Relaxed structures: Zn0.1875Cd0.8125Se/Cd0.5Mg0.5S0.5Se0.5 on InP(001)

Each layer is strained to the substrate's lattice, and an alloy is one quasirandom cell.

A superlattice of the two layers (Cd32Mg12S12Se36Zn4), relaxed in r2SCAN:
96
Lattice="8.3226 0 0 0 8.3226 0 0 0 36.3169" pbc="T T T"
Cd 8.318 4.147 0.718
Zn 0.012 0.006 0.762
Cd 4.165 4.199 0.767
Cd 4.156 8.291 0.78
Se 1.956 0.002 2.245
Se 6.373 8.318 2.234
Se 2.058 4.162 2.336
Se 6.265 4.167 2.346
Cd 6.324 2.049 3.896
Cd 2.001 2.056 3.901
Cd 1.993 6.268 3.902
Cd 6.335 6.275 3.907
Se 4.164 2.073 5.386
Se 4.162 6.25 5.382
Se 0 2.08 5.631
Se 0.004 6.244 5.642
Zn 0.002 0.004 6.981
Zn 0.001 4.159 6.99
Cd 4.162 4.163 6.981
Cd 4.162 8.322 6.982
Se 1.968 0.001 8.431
Se 6.357 0.001 8.43
Se 1.964 4.161 8.456
Se 6.36 4.161 8.455
Cd 2.006 2.066 10.057
Cd 6.316 2.066 10.055
Cd 2.006 6.257 10.057
Cd 6.316 6.257 10.055
Se 4.162 2.081 11.56
Se 4.162 6.243 11.561
Se 8.321 1.971 11.766
Se 8.321 6.352 11.765
Cd 4.164 0.001 13.176
Zn 8.316 0 13.228
Cd 0.001 4.163 13.227
Cd 4.159 4.161 13.165
Se 1.983 0 14.668
Se 6.337 0.004 14.684
Se 2.103 4.163 14.796
Se 6.218 4.16 14.791
Cd 2.068 2.037 16.34
Cd 2.078 6.287 16.342
Cd 6.241 6.275 16.343
Cd 6.253 2.051 16.354
Se 4.154 2.043 17.951
Se 0.007 2.119 17.967
Se 8.321 6.209 17.952
Se 4.159 6.278 17.96
Mg 4.111 4.157 19.381
Mg 4.166 0.003 19.475
Mg 0.052 4.174 19.47
Cd 8.304 8.317 19.527
Se 6.216 4.115 20.846
S 2.109 4.175 20.787
S 6.152 0.036 20.909
S 2.158 8.31 20.862
Mg 6.217 2.021 22.314
Cd 2.115 2.101 22.279
Cd 2.153 6.222 22.316
Cd 6.169 6.274 22.376
Se 8.284 2.055 23.794
Se 4.211 2.126 23.871
S 4.138 6.209 23.906
Se 0.02 6.26 23.86
Mg 4.17 4.23 25.316
Cd 8.293 4.135 25.412
Cd 4.125 8.283 25.381
Cd 0.048 0.022 25.472
S 2.116 0.037 26.942
Se 2.161 4.113 26.87
Se 6.142 4.184 26.93
Se 6.219 8.304 26.995
Mg 2.173 2.025 28.343
Mg 6.147 2.102 28.402
Cd 2.111 6.27 28.394
Mg 6.226 6.221 28.464
Se 0.019 2.14 29.715
S 4.14 2.072 29.807
S 8.286 6.193 29.779
S 4.211 6.246 29.864
Mg 4.111 4.149 31.149
Mg 4.171 0.009 31.164
Mg 0.061 4.22 31.199
Cd 8.299 8.293 31.218
S 2.095 4.184 32.541
S 2.153 8.303 32.535
S 6.157 0.041 32.598
Se 6.241 4.116 32.589
Mg 6.256 2.004 34.029
Cd 2.074 2.072 33.984
Cd 2.141 6.254 34.042
Cd 6.181 6.294 34.087
Se 4.206 2.08 35.524
Se 8.289 1.95 35.571
S 4.146 6.247 35.59
Se 0.015 6.366 35.609
